Relaxed crystal structures

HfNi2 (I4/mmm), relaxed in r2SCAN:
{"group": "I4/mmm", "cell": {"a": 3.203, "c": 8.103}, "sites": [["Hf", "2a", 0, 0, 0], ["Ni", "4e", 0, 0, 0.3323]]}

TiNi2 (I4/mmm), relaxed in r2SCAN:
{"group": "I4/mmm", "cell": {"a": 3.036, "c": 7.918}, "sites": [["Ti", "2a", 0, 0, 0], ["Ni", "4e", 0, 0, 0.3364]]}
